Relaxed structures: Pnma LaFeO3(110) on P63mc BeO(0001)B

1 cell of LaFeO3(110) on 8 of BeO(0001)B, with [001] along [11-20]; the film is strained by −2.8% and −2.8% in the plane and +2.1% along its normal. The learned potential PET-MAD placed the film on the substrate, for up to three pairs of terminations. DFT then relaxed up to 6 Å on each side of the interface, with the rest of the substrate held and the rest of the film rigid, and the same atoms of each slab alone.

The interface (72 Be, 16 Fe, 16 La and 120 O atoms), relaxed in r2SCAN+rVV10:
224
Lattice="5.3774 0 0 0 9.3139 0 0 0 51.84" pbc="T T F"
Be 2.721 1.573 6.672
Be 5.344 1.572 6.673
Be 4.033 3.843 6.674
Be 0.032 6.23 6.672
Be 2.655 6.229 6.673
Be 1.345 8.5 6.674
O 1.345 0.776 6.83
O 4.033 5.433 6.83
O 4.032 0.836 6.87
O 2.739 3.077 6.87
O 5.326 3.075 6.869
O 1.344 5.493 6.87
O 0.051 7.734 6.87
O 2.637 7.732 6.869
Be 4.034 0.738 8.469
Be 0.033 3.122 8.469
Be 2.657 3.123 8.47
Be 1.345 5.395 8.469
Be 2.722 7.779 8.469
Be 5.346 7.78 8.47
Be 1.345 0.775 8.586
Be 4.034 5.432 8.586
O 0.006 1.547 9.041
O 2.683 1.548 9.041
O 4.033 3.886 9.041
O 2.695 6.204 9.041
O 5.372 6.205 9.041
O 1.345 8.543 9.041
O 1.344 3.88 9.057
O 4.033 8.537 9.057
Be 0 1.552 10.686
Be 2.689 1.552 10.686
Be 1.344 3.881 10.686
Be 4.033 3.881 10.686
Be 0 6.209 10.686
Be 2.689 6.209 10.686
Be 1.344 8.538 10.686
Be 4.033 8.538 10.686
O 1.344 0.776 11.219
O 4.033 0.776 11.219
O 0 3.105 11.219
O 2.689 3.105 11.219
O 1.344 5.433 11.219
O 4.033 5.433 11.219
O 0 7.762 11.219
O 2.689 7.762 11.219
Be 1.344 0.776 12.87
Be 4.033 0.776 12.87
Be 0 3.105 12.87
Be 2.689 3.105 12.87
Be 1.344 5.433 12.87
Be 4.033 5.433 12.87
Be 0 7.762 12.87
Be 2.689 7.762 12.87
O 0 1.552 13.403
O 2.689 1.552 13.403
O 1.344 3.881 13.403
O 4.033 3.881 13.403
O 0 6.209 13.403
O 2.689 6.209 13.403
O 1.344 8.538 13.403
O 4.033 8.538 13.403
Be 0 1.552 15.053
Be 2.689 1.552 15.053
Be 1.344 3.881 15.053
Be 4.033 3.881 15.053
Be 0 6.209 15.053
Be 2.689 6.209 15.053
Be 1.344 8.538 15.053
Be 4.033 8.538 15.053
O 1.344 0.776 15.586
O 4.033 0.776 15.586
O 0 3.105 15.586
O 2.689 3.105 15.586
O 1.344 5.433 15.586
O 4.033 5.433 15.586
O 0 7.762 15.586
O 2.689 7.762 15.586
Be 1.344 0.776 17.236
Be 4.033 0.776 17.236
Be 0 3.105 17.236
Be 2.689 3.105 17.236
Be 1.344 5.433 17.236
Be 4.033 5.433 17.236
Be 0 7.762 17.236
Be 2.689 7.762 17.236
O 0 1.552 17.769
O 2.689 1.552 17.769
O 1.344 3.881 17.769
O 4.033 3.881 17.769
O 0 6.209 17.769
O 2.689 6.209 17.769
O 1.344 8.538 17.769
O 4.033 8.538 17.769
Be 0 1.552 19.419
Be 2.689 1.552 19.419
Be 1.344 3.881 19.419
Be 4.033 3.881 19.419
Be 0 6.209 19.419
Be 2.689 6.209 19.419
Be 1.344 8.538 19.419
Be 4.033 8.538 19.419
O 1.344 0.776 19.952
O 4.033 0.776 19.952
O 0 3.105 19.952
O 2.689 3.105 19.952
O 1.344 5.433 19.952
O 4.033 5.433 19.952
O 0 7.762 19.952
O 2.689 7.762 19.952
Be 1.347 0.765 21.605
Be 4.038 0.783 21.57
Be 2.689 3.102 21.584
Be 5.373 3.106 21.59
Be 1.351 5.448 21.584
Be 4.027 5.435 21.607
Be 0.017 7.772 21.602
Be 2.679 7.761 21.613
O 0.007 1.558 22.107
O 2.691 1.55 22.091
O 1.343 3.894 22.099
O 0.002 6.218 22.112
O 4.035 8.539 22.095
O 4.026 3.872 22.162
O 2.689 6.213 22.158
O 1.352 8.538 22.216
Be 2.765 1.508 23.71
Be 5.321 1.516 23.742
Be 1.359 3.939 23.698
Be 0.017 6.213 23.724
Be 4.043 8.644 23.686
Be 3.987 3.852 23.825
Be 2.68 6.181 23.84
Be 1.36 8.566 23.985
O 4.043 0.785 24.221
O 0.062 3.097 24.339
O 2.608 3.051 24.307
O 1.319 5.441 24.301
O 4.069 5.436 24.324
O 1.355 0.865 24.355
O 2.793 7.749 24.432
O 5.309 7.76 24.367
Be 1.429 2.26 25.171
Be 4.082 7.448 25.37
La 0.032 4.725 26.344
O 1.17 2.477 26.68
O 4.303 7.072 26.835
O 3.168 4.523 26.957
Fe 0.027 1.608 27.831
Fe 2.863 6.193 27.844
O 3.974 0.682 28.442
O 1.094 5.527 28.368
La 2.666 3.131 28.686
O 5.101 3.15 28.916
La 0.045 7.786 28.918
O 2.402 7.72 28.969
O 1.252 0.93 29.053
O 3.914 5.633 29.319
Fe 2.784 0.068 29.857
Fe 0.108 4.762 30.002
O 1.71 3.956 30.743
O 4.185 8.512 30.961
La 0.11 1.69 31.119
O 3.121 1.675 31.102
O 0.459 6.375 31.073
La 2.822 6.334 31.296
O 1.494 8.908 31.331
O 4.419 4.084 31.534
Fe 2.804 3.256 32.259
Fe 0.138 7.892 32.284
O 1.24 2.369 33.089
La 2.765 0.22 33.315
O 2.444 4.825 33.398
O 4.261 6.87 33.396
O 5.132 0.11 33.519
O 1.575 7.381 33.513
La 0.076 4.718 33.598
O 3.93 2.567 33.822
Fe 0.114 1.69 34.611
Fe 2.804 6.348 34.61
O 1.678 0.816 35.397
La 0.153 7.975 35.621
O 0.474 3.269 35.704
O 4.035 5.314 35.702
O 1.345 5.824 35.822
O 3.162 7.869 35.824
La 2.841 3.159 35.904
O 4.366 1.007 36.13
Fe 2.803 0.134 36.919
Fe 0.114 4.79 36.917
O 1.24 8.567 37.704
La 2.765 6.418 37.93
O 2.444 1.71 38.014
O 4.261 3.755 38.011
O 1.575 4.265 38.128
O 5.132 6.309 38.134
La 0.076 1.603 38.214
O 3.93 8.765 38.437
Fe 2.804 3.232 39.226
Fe 0.114 7.889 39.227
O 1.698 7.088 39.983
La 0.126 4.795 40.196
O 4.096 2.209 40.252
O 0.41 0.139 40.386
La 2.803 0.133 40.432
O 1.398 2.65 40.446
O 3.122 4.763 40.376
O 4.357 7.189 40.689
Fe 2.802 6.346 41.432
Fe 0.088 1.742 41.621
O 1.222 5.561 42.137
O 4.161 0.687 42.574
La 2.726 3.358 42.582
O 5.118 3.363 42.587
O 2.47 7.871 42.642
La 0.045 7.887 42.679
O 1.515 1.151 42.786
O 3.889 5.645 43.008
Fe 0.254 4.904 43.641
Fe 2.757 0.177 43.68
O 1.803 4.23 44.497
O 0.336 6.571 44.644
La 2.691 6.467 44.895
O 2.964 8.701 45.231

The strained slab of Pnma LaFeO3(110) alone (16 Fe, 16 La and 48 O atoms), relaxed in r2SCAN+rVV10:
80
Lattice="5.3774 0 0 0 9.3139 0 0 0 32" pbc="T T F"
O 0.379 2.514 6.496
La 0.043 4.709 6.778
O 3.074 4.54 7.084
O 4.526 6.917 7.238
Fe 0.1 1.643 8.016
Fe 2.958 6.257 8.058
O 1.195 5.48 8.696
O 4.227 0.645 8.913
La 2.76 3.25 9.024
O 5.163 3.224 9.093
O 1.503 1.147 9.153
La 0.076 7.769 9.178
O 2.447 7.761 9.159
O 3.912 5.574 9.57
Fe 2.817 0.086 10.101
Fe 0.148 4.783 10.287
O 1.716 3.931 11.033
La 0.154 1.704 11.293
O 0.481 6.374 11.345
O 4.109 8.45 11.289
O 3.169 1.668 11.383
O 1.431 8.956 11.497
La 2.847 6.327 11.552
O 4.432 4.073 11.77
Fe 2.836 3.239 12.534
Fe 0.145 7.91 12.528
O 1.265 2.369 13.323
La 2.791 0.22 13.549
O 2.469 4.826 13.633
O 4.286 6.871 13.63
O 1.6 7.381 13.747
O 5.157 0.111 13.753
La 0.102 4.719 13.832
O 3.955 2.567 14.056
Fe 0.139 1.69 14.845
Fe 2.829 6.348 14.844
O 1.703 0.817 15.631
O 0.499 3.269 15.938
O 4.06 5.314 15.936
La 0.178 7.976 15.855
La 2.866 3.16 16.138
O 1.37 5.824 16.056
O 3.187 7.87 16.058
O 4.391 1.008 16.364
Fe 2.828 0.134 17.153
Fe 0.139 4.79 17.152
O 1.265 8.568 17.939
O 2.469 1.71 18.248
O 4.286 3.755 18.245
La 2.791 6.419 18.164
La 0.102 1.603 18.448
O 1.6 4.266 18.362
O 5.157 6.309 18.368
O 3.955 8.765 18.671
Fe 2.829 3.233 19.46
Fe 0.139 7.889 19.461
O 1.723 7.089 20.217
La 0.151 4.795 20.43
O 4.121 2.209 20.486
O 0.435 0.14 20.62
O 3.147 4.763 20.61
La 2.828 0.133 20.666
O 1.423 2.65 20.68
O 4.382 7.189 20.923
Fe 2.827 6.346 21.666
Fe 0.113 1.742 21.855
O 1.247 5.561 22.372
O 4.186 0.687 22.808
La 2.751 3.359 22.816
O 5.143 3.363 22.821
La 0.07 7.888 22.913
O 2.495 7.872 22.877
O 1.54 1.151 23.02
O 3.914 5.646 23.242
Fe 2.783 0.177 23.914
Fe 0.279 4.904 23.875
O 1.828 4.23 24.731
O 0.361 6.571 24.878
La 2.716 6.468 25.129
O 2.989 8.701 25.465

The interface (72 Be, 16 Fe, 16 La and 120 O atoms), relaxed in r2SCAN+rVV10:
224
Lattice="5.3774 0 0 0 9.3139 0 0 0 51.2" pbc="T T F"
Be 2.721 1.573 6.573
Be 5.344 1.572 6.574
Be 4.033 3.843 6.575
Be 0.032 6.23 6.573
Be 2.655 6.229 6.574
Be 1.345 8.5 6.575
O 1.345 0.776 6.731
O 4.033 5.433 6.731
O 4.032 0.836 6.771
O 2.739 3.077 6.771
O 5.326 3.075 6.77
O 1.344 5.493 6.771
O 0.051 7.734 6.771
O 2.637 7.732 6.77
Be 4.034 0.738 8.37
Be 0.033 3.122 8.37
Be 2.657 3.123 8.37
Be 1.345 5.395 8.37
Be 2.722 7.779 8.37
Be 5.346 7.78 8.37
Be 1.345 0.775 8.487
Be 4.034 5.432 8.487
O 0.006 1.547 8.942
O 2.683 1.548 8.942
O 4.033 3.886 8.942
O 2.695 6.204 8.942
O 5.372 6.205 8.942
O 1.345 8.543 8.942
O 1.344 3.88 8.958
O 4.033 8.537 8.958
Be 0 1.552 10.587
Be 2.689 1.552 10.587
Be 1.344 3.881 10.587
Be 4.033 3.881 10.587
Be 0 6.209 10.587
Be 2.689 6.209 10.587
Be 1.344 8.538 10.587
Be 4.033 8.538 10.587
O 1.344 0.776 11.12
O 4.033 0.776 11.12
O 0 3.105 11.12
O 2.689 3.105 11.12
O 1.344 5.433 11.12
O 4.033 5.433 11.12
O 0 7.762 11.12
O 2.689 7.762 11.12
Be 1.344 0.776 12.77
Be 4.033 0.776 12.77
Be 0 3.105 12.77
Be 2.689 3.105 12.77
Be 1.344 5.433 12.77
Be 4.033 5.433 12.77
Be 0 7.762 12.77
Be 2.689 7.762 12.77
O 0 1.552 13.303
O 2.689 1.552 13.303
O 1.344 3.881 13.303
O 4.033 3.881 13.303
O 0 6.209 13.303
O 2.689 6.209 13.303
O 1.344 8.538 13.303
O 4.033 8.538 13.303
Be 0 1.552 14.954
Be 2.689 1.552 14.954
Be 1.344 3.881 14.954
Be 4.033 3.881 14.954
Be 0 6.209 14.954
Be 2.689 6.209 14.954
Be 1.344 8.538 14.954
Be 4.033 8.538 14.954
O 1.344 0.776 15.487
O 4.033 0.776 15.487
O 0 3.105 15.487
O 2.689 3.105 15.487
O 1.344 5.433 15.487
O 4.033 5.433 15.487
O 0 7.762 15.487
O 2.689 7.762 15.487
Be 1.344 0.776 17.137
Be 4.033 0.776 17.137
Be 0 3.105 17.137
Be 2.689 3.105 17.137
Be 1.344 5.433 17.137
Be 4.033 5.433 17.137
Be 0 7.762 17.137
Be 2.689 7.762 17.137
O 0 1.552 17.67
O 2.689 1.552 17.67
O 1.344 3.881 17.67
O 4.033 3.881 17.67
O 0 6.209 17.67
O 2.689 6.209 17.67
O 1.344 8.538 17.67
O 4.033 8.538 17.67
Be 0 1.552 19.32
Be 2.689 1.552 19.32
Be 1.344 3.881 19.32
Be 4.033 3.881 19.32
Be 0 6.209 19.32
Be 2.689 6.209 19.32
Be 1.344 8.538 19.32
Be 4.033 8.538 19.32
O 1.344 0.776 19.853
O 4.033 0.776 19.853
O 0 3.105 19.853
O 2.689 3.105 19.853
O 1.344 5.433 19.853
O 4.033 5.433 19.853
O 0 7.762 19.853
O 2.689 7.762 19.853
Be 1.343 0.772 21.509
Be 4.037 0.759 21.507
Be 2.697 3.093 21.493
Be 5.377 3.089 21.488
Be 1.341 5.447 21.478
Be 4.039 5.431 21.496
Be 2.689 7.788 21.514
Be 5.376 7.782 21.517
O 0.002 1.551 22.025
O 2.691 1.554 22.032
O 1.346 3.883 21.995
O 2.693 6.211 21.987
O 5.374 6.217 22.041
O 4.04 8.532 22.045
O 4.041 3.864 22.06
O 1.334 8.557 22.082
Be 1.331 3.935 23.583
Be 2.681 6.298 23.579
Be 2.765 1.49 23.673
Be 5.314 1.487 23.667
Be 4.074 3.836 23.714
Be 0.002 6.196 23.682
Be 1.386 8.563 23.81
Be 3.989 8.555 23.777
O 1.357 5.436 24.14
O 4.038 0.769 24.189
O 4.029 5.406 24.206
O 2.683 7.745 24.19
O 1.356 0.894 24.306
O 0.079 3.071 24.25
O 2.632 3.118 24.269
O 0.002 7.746 24.331
Be 1.34 2.336 25.087
Be 5.341 7.395 25.835
La 2.673 5.131 26.082
O 1.478 2.738 26.627
O 1.192 6.89 26.684
O 4.078 7.177 26.735
Fe 2.597 7.986 27.607
Fe 0.084 3.377 27.665
O 3.949 4.387 28.077
O 1.293 9.156 28.281
La 2.684 1.815 28.641
La 5.343 6.62 28.736
O 5.098 2.041 28.913
O 1.211 4.278 28.864
O 2.502 6.696 29.025
O 3.861 8.915 28.953
Fe 0.099 0.308 29.747
Fe 2.743 4.976 29.802
O 1.669 1.088 30.68
O 3.077 3.313 30.82
O 0.393 7.972 30.835
O 4.204 5.738 30.872
La 0.1 3.382 30.986
La 2.83 8.122 31.081
O 1.504 5.443 31.241
O 4.384 0.943 31.384
Fe 2.804 1.814 32.135
Fe 0.134 6.512 32.136
O 1.245 2.724 32.946
La 2.77 4.873 33.172
O 2.449 0.267 33.255
O 4.266 7.536 33.253
O 5.137 4.983 33.376
O 1.579 7.026 33.37
La 0.081 0.375 33.455
O 3.935 2.526 33.678
Fe 0.119 3.403 34.468
Fe 2.809 8.059 34.467
O 1.683 4.277 35.254
La 0.157 6.432 35.478
O 0.479 1.824 35.561
O 4.039 9.093 35.559
O 3.167 6.538 35.681
O 1.349 8.583 35.679
La 2.846 1.934 35.761
O 4.371 4.086 35.987
Fe 0.118 0.303 36.775
Fe 2.807 4.96 36.776
O 1.245 5.839 37.562
La 2.77 7.988 37.787
O 4.266 1.338 37.868
O 2.449 3.383 37.871
O 1.579 0.828 37.985
O 5.137 8.098 37.991
La 0.081 3.49 38.071
O 3.935 5.642 38.294
Fe 2.809 1.861 39.083
Fe 0.119 6.518 39.084
O 1.651 7.389 39.9
La 0.124 0.255 40.05
O 4.16 2.86 39.974
O 0.432 4.96 40.183
O 3.128 0.335 40.31
La 2.8 5.014 40.257
O 1.459 2.438 40.405
O 4.324 7.222 40.55
Fe 0.064 3.396 41.323
Fe 2.819 8.061 41.453
O 4.026 4.34 42.124
O 1.22 8.909 42.162
O 5.005 1.912 42.497
O 2.457 6.419 42.503
La 0.082 6.477 42.543
La 2.619 1.789 42.609
O 1.278 4.064 42.784
O 3.898 8.731 42.985
Fe 0.029 0.29 43.423
Fe 3.011 4.91 43.589
O 4.596 5.573 44.459
O 3.058 3.265 44.554
O 0.968 1.156 44.662
La 0.054 3.325 44.669

The strained slab of Pnma LaFeO3(110) alone (16 Fe, 16 La and 48 O atoms), relaxed in r2SCAN+rVV10:
80
Lattice="5.3774 0 0 0 9.3139 0 0 0 32" pbc="T T F"
La 2.749 5.042 6.843
O 3.681 7.163 6.936
O 1.884 2.797 7.135
O 0.458 5.179 7.059
Fe 0.306 3.456 7.98
Fe 2.697 8.082 8.133
O 1.17 8.941 8.595
O 3.947 4.296 8.731
La 5.309 6.588 8.955
La 2.787 1.907 9.064
O 5.144 1.964 9.137
O 2.321 6.49 9.104
O 3.875 8.774 9.421
O 1.315 4.036 9.453
Fe 0.147 0.3 10.115
Fe 2.767 4.978 10.252
O 1.672 1.139 11.04
O 4.18 5.939 11.161
O 0.48 8.025 11.272
La 0.126 3.338 11.361
O 3.152 3.396 11.397
La 2.837 8.117 11.55
O 1.504 5.473 11.632
O 4.374 0.943 11.733
Fe 2.818 1.825 12.538
Fe 0.145 6.527 12.494
O 1.252 2.72 13.332
O 2.456 0.264 13.641
La 2.778 4.869 13.557
O 4.273 7.533 13.639
La 0.089 0.371 13.841
O 5.145 4.979 13.762
O 1.587 7.022 13.755
O 3.942 2.523 14.064
Fe 0.126 3.399 14.854
Fe 2.816 8.055 14.853
O 1.69 4.273 15.639
O 0.486 1.821 15.947
La 0.165 6.428 15.864
O 4.047 9.089 15.945
La 2.853 1.93 16.147
O 3.174 6.534 16.067
O 1.357 8.579 16.065
O 4.378 4.082 16.373
Fe 0.126 0.3 17.16
Fe 2.815 4.956 17.161
O 1.252 5.836 17.947
La 2.778 7.985 18.173
O 4.273 1.334 18.254
O 2.456 3.379 18.256
O 1.587 0.824 18.371
O 5.145 8.094 18.377
La 0.089 3.486 18.456
O 3.942 5.638 18.68
Fe 2.816 1.857 19.468
Fe 0.126 6.514 19.469
O 1.659 7.386 20.286
La 0.131 0.251 20.435
O 4.168 2.856 20.36
O 0.44 4.957 20.568
La 2.808 5.01 20.643
O 3.135 0.331 20.696
O 1.467 2.434 20.791
O 4.332 7.218 20.936
Fe 0.072 3.392 21.708
Fe 2.826 8.057 21.838
O 4.034 4.336 22.51
O 1.228 8.905 22.547
O 5.013 1.908 22.883
O 2.465 6.415 22.889
La 0.09 6.473 22.928
La 2.626 1.785 22.995
O 1.286 4.06 23.169
O 3.905 8.727 23.371
Fe 0.036 0.286 23.809
Fe 3.019 4.906 23.975
O 4.603 5.569 24.845
O 3.066 3.262 24.94
O 0.976 1.153 25.048
La 0.062 3.321 25.054

The interface (72 Be, 16 Fe, 16 La and 120 O atoms), relaxed in r2SCAN+rVV10:
224
Lattice="5.3774 0 0 0 9.3139 0 0 0 51.2" pbc="T T F"
Be 2.721 1.573 6.556
Be 5.344 1.572 6.557
Be 4.033 3.843 6.558
Be 0.032 6.23 6.556
Be 2.655 6.229 6.557
Be 1.345 8.5 6.558
O 1.345 0.776 6.714
O 4.033 5.433 6.714
O 4.032 0.836 6.754
O 2.739 3.077 6.754
O 5.326 3.075 6.754
O 1.344 5.493 6.754
O 0.051 7.734 6.754
O 2.637 7.732 6.754
Be 4.034 0.738 8.353
Be 0.033 3.122 8.353
Be 2.657 3.123 8.354
Be 1.345 5.395 8.353
Be 2.722 7.779 8.353
Be 5.346 7.78 8.354
Be 1.345 0.775 8.47
Be 4.034 5.432 8.47
O 0.006 1.547 8.925
O 2.683 1.548 8.925
O 1.344 3.88 8.942
O 4.033 3.886 8.925
O 2.695 6.204 8.925
O 5.372 6.205 8.925
O 1.345 8.543 8.925
O 4.033 8.537 8.942
Be 0 1.552 10.571
Be 2.689 1.552 10.571
Be 1.344 3.881 10.571
Be 4.033 3.881 10.571
Be 0 6.209 10.571
Be 2.689 6.209 10.571
Be 1.344 8.538 10.571
Be 4.033 8.538 10.571
O 1.344 0.776 11.104
O 4.033 0.776 11.104
O 0 3.105 11.104
O 2.689 3.105 11.104
O 1.344 5.433 11.104
O 4.033 5.433 11.104
O 0 7.762 11.104
O 2.689 7.762 11.104
Be 1.344 0.776 12.754
Be 4.033 0.776 12.754
Be 0 3.105 12.754
Be 2.689 3.105 12.754
Be 1.344 5.433 12.754
Be 4.033 5.433 12.754
Be 0 7.762 12.754
Be 2.689 7.762 12.754
O 0 1.552 13.287
O 2.689 1.552 13.287
O 1.344 3.881 13.287
O 4.033 3.881 13.287
O 0 6.209 13.287
O 2.689 6.209 13.287
O 1.344 8.538 13.287
O 4.033 8.538 13.287
Be 0 1.552 14.937
Be 2.689 1.552 14.937
Be 1.344 3.881 14.937
Be 4.033 3.881 14.937
Be 0 6.209 14.937
Be 2.689 6.209 14.937
Be 1.344 8.538 14.937
Be 4.033 8.538 14.937
O 1.344 0.776 15.47
O 4.033 0.776 15.47
O 0 3.105 15.47
O 2.689 3.105 15.47
O 1.344 5.433 15.47
O 4.033 5.433 15.47
O 0 7.762 15.47
O 2.689 7.762 15.47
Be 1.344 0.776 17.12
Be 4.033 0.776 17.12
Be 0 3.105 17.12
Be 2.689 3.105 17.12
Be 1.344 5.433 17.12
Be 4.033 5.433 17.12
Be 0 7.762 17.12
Be 2.689 7.762 17.12
O 0 1.552 17.653
O 2.689 1.552 17.653
O 1.344 3.881 17.653
O 4.033 3.881 17.653
O 0 6.209 17.653
O 2.689 6.209 17.653
O 1.344 8.538 17.653
O 4.033 8.538 17.653
Be 0 1.552 19.303
Be 2.689 1.552 19.303
Be 1.344 3.881 19.303
Be 4.033 3.881 19.303
Be 0 6.209 19.303
Be 2.689 6.209 19.303
Be 1.344 8.538 19.303
Be 4.033 8.538 19.303
O 1.344 0.776 19.836
O 4.033 0.776 19.836
O 0 3.105 19.836
O 2.689 3.105 19.836
O 1.344 5.433 19.836
O 4.033 5.433 19.836
O 0 7.762 19.836
O 2.689 7.762 19.836
Be 1.34 0.767 21.475
Be 4.039 0.791 21.464
Be 0.011 3.112 21.498
Be 2.679 3.12 21.489
Be 1.347 5.409 21.486
Be 4.034 5.446 21.466
Be 0.002 7.756 21.473
Be 2.682 7.76 21.479
O 0.005 1.548 22.029
O 2.687 1.553 21.985
O 4.037 3.907 22.025
O 0.006 6.207 21.982
O 2.687 6.216 22.003
O 1.338 8.521 22.038
O 4.031 8.559 22.007
O 1.342 3.858 22.055
Be 2.636 1.55 23.582
Be 0.087 6.159 23.605
Be 2.616 6.163 23.641
Be 4.051 8.612 23.614
Be 0.065 1.525 23.678
Be 4.035 4.001 23.652
Be 1.303 8.506 23.698
Be 1.343 3.885 23.836
O 1.382 0.742 24.182
O 4.007 0.856 24.228
O 2.763 3.08 24.216
O 1.349 5.421 24.158
O 4.039 5.543 24.205
O 5.301 7.717 24.2
O 2.753 7.773 24.249
O 5.287 3.065 24.286
Be 3.994 2.443 25.086
Be 4.12 6.919 25.059
La 2.6 0.001 26.313
O 3.737 2.18 26.596
O 3.859 7.103 26.576
O 0.35 9.239 26.775
Fe 5.263 1.508 27.634
Fe 2.661 6.281 27.718
O 1.222 5.296 28.196
La 2.732 3.257 28.606
O 2.268 7.891 28.609
O 1.554 1.269 28.707
La 5.26 7.75 28.66
O 4.185 0.558 28.83
O 5.077 3.089 28.838
O 3.852 5.611 29.021
Fe 0.09 4.749 29.757
Fe 2.643 0.082 29.854
O 1.606 3.898 30.661
La 0.044 1.745 30.886
O 0.399 6.351 30.857
O 3.867 8.296 30.949
O 3.045 1.608 31.077
O 1.206 8.952 31.057
La 2.753 6.193 31.192
O 4.283 4.098 31.348
Fe 0.008 7.844 32.112
Fe 2.714 3.187 32.164
O 1.139 2.309 32.95
La 2.663 0.161 33.176
O 2.342 4.766 33.26
O 4.159 6.811 33.257
O 5.03 0.051 33.38
O 1.473 7.321 33.374
La 5.352 4.659 33.459
O 3.829 2.507 33.683
Fe 0.012 1.631 34.472
Fe 2.702 6.288 34.471
O 1.576 0.757 35.258
La 0.051 7.916 35.482
O 0.372 3.209 35.565
O 3.933 5.255 35.563
O 1.243 5.764 35.683
O 3.06 7.81 35.685
La 2.739 3.1 35.765
O 4.264 0.948 35.991
Fe 2.701 0.074 36.78
Fe 0.012 4.73 36.779
O 1.139 8.508 37.566
La 2.663 6.359 37.791
O 2.342 1.651 37.875
O 4.159 3.696 37.872
O 1.473 4.206 37.989
O 5.03 6.249 37.995
La 5.352 1.543 38.075
O 3.829 8.706 38.298
Fe 2.702 3.173 39.087
Fe 0.012 7.829 39.088
O 1.556 6.938 39.895
La 0.054 4.802 40.036
O 3.921 2.083 40.098
O 0.342 0.071 40.18
O 1.212 2.684 40.252
O 3.052 4.674 40.348
La 2.734 9.308 40.343
O 4.246 7.113 40.532
Fe 5.333 1.621 41.323
Fe 2.749 6.286 41.415
O 1.195 5.419 42.174
O 2.419 7.92 42.405
O 4.192 0.507 42.471
O 1.46 1.223 42.45
O 4.884 3.143 42.456
La 2.551 3.295 42.526
La 0.008 7.771 42.602
O 3.932 5.72 43.05
Fe 5.369 4.694 43.429
Fe 2.493 0.119 43.614
O 0.893 8.854 44.507
La 5.36 1.629 44.622
O 1.023 3.786 44.567
O 3.084 1.494 44.703

The strained slab of Pnma LaFeO3(110) alone (16 Fe, 16 La and 48 O atoms), relaxed in r2SCAN+rVV10:
80
Lattice="5.3774 0 0 0 9.3139 0 0 0 32" pbc="T T F"
O 0.409 0.123 6.921
La 2.685 0.068 6.948
O 3.737 7.276 7.035
O 3.595 2.162 7.077
Fe 5.212 1.58 7.95
Fe 2.666 6.321 8.125
O 1.214 5.307 8.565
La 2.715 3.264 8.984
La 5.246 7.724 9.042
O 4.171 0.489 9.123
O 1.528 1.23 9.092
O 2.204 7.879 9.1
O 5.087 3.086 9.224
O 3.855 5.623 9.412
Fe 0.087 4.749 10.152
Fe 2.65 0.094 10.266
O 1.597 3.912 11.065
O 0.401 6.37 11.23
La 0.059 1.742 11.259
O 3.898 8.316 11.328
O 3.07 1.63 11.433
O 1.24 8.977 11.501
La 2.752 6.208 11.574
O 4.287 4.111 11.731
Fe 2.725 3.195 12.544
Fe 0.02 7.85 12.5
O 1.153 2.312 13.326
La 2.678 0.163 13.552
O 2.357 4.768 13.636
O 4.174 6.813 13.633
O 1.487 7.323 13.75
O 5.045 0.053 13.756
La 5.367 4.661 13.835
O 3.843 2.509 14.059
Fe 0.027 1.633 14.848
Fe 2.717 6.29 14.847
O 1.591 0.759 15.634
O 0.387 3.211 15.941
O 3.947 5.257 15.939
La 0.065 7.918 15.858
La 2.754 3.102 16.141
O 1.258 5.767 16.059
O 3.075 7.812 16.061
O 4.279 0.95 16.367
Fe 2.715 0.076 17.156
Fe 0.026 4.732 17.155
O 1.153 8.51 17.942
O 4.174 3.698 18.248
La 2.678 6.361 18.167
O 2.357 1.653 18.251
O 1.487 4.208 18.365
O 5.045 6.251 18.371
La 5.367 1.546 18.451
O 3.843 8.708 18.674
Fe 2.717 3.175 19.463
Fe 0.027 7.831 19.464
O 1.57 6.94 20.271
La 0.068 4.804 20.412
O 3.936 2.086 20.474
O 0.357 0.073 20.556
O 1.226 2.687 20.628
O 3.066 4.676 20.724
La 2.748 9.31 20.719
O 4.261 7.115 20.908
Fe 5.348 1.623 21.699
Fe 2.764 6.288 21.791
O 1.209 5.421 22.55
O 4.207 0.509 22.847
O 1.474 1.225 22.826
O 4.899 3.145 22.832
O 2.433 7.922 22.781
La 2.565 3.297 22.902
La 0.023 7.773 22.978
O 3.947 5.722 23.426
Fe 0.007 4.696 23.805
Fe 2.507 0.121 23.99
O 1.037 3.788 24.943
O 0.907 8.856 24.883
La 5.375 1.631 24.998
O 3.098 1.496 25.079
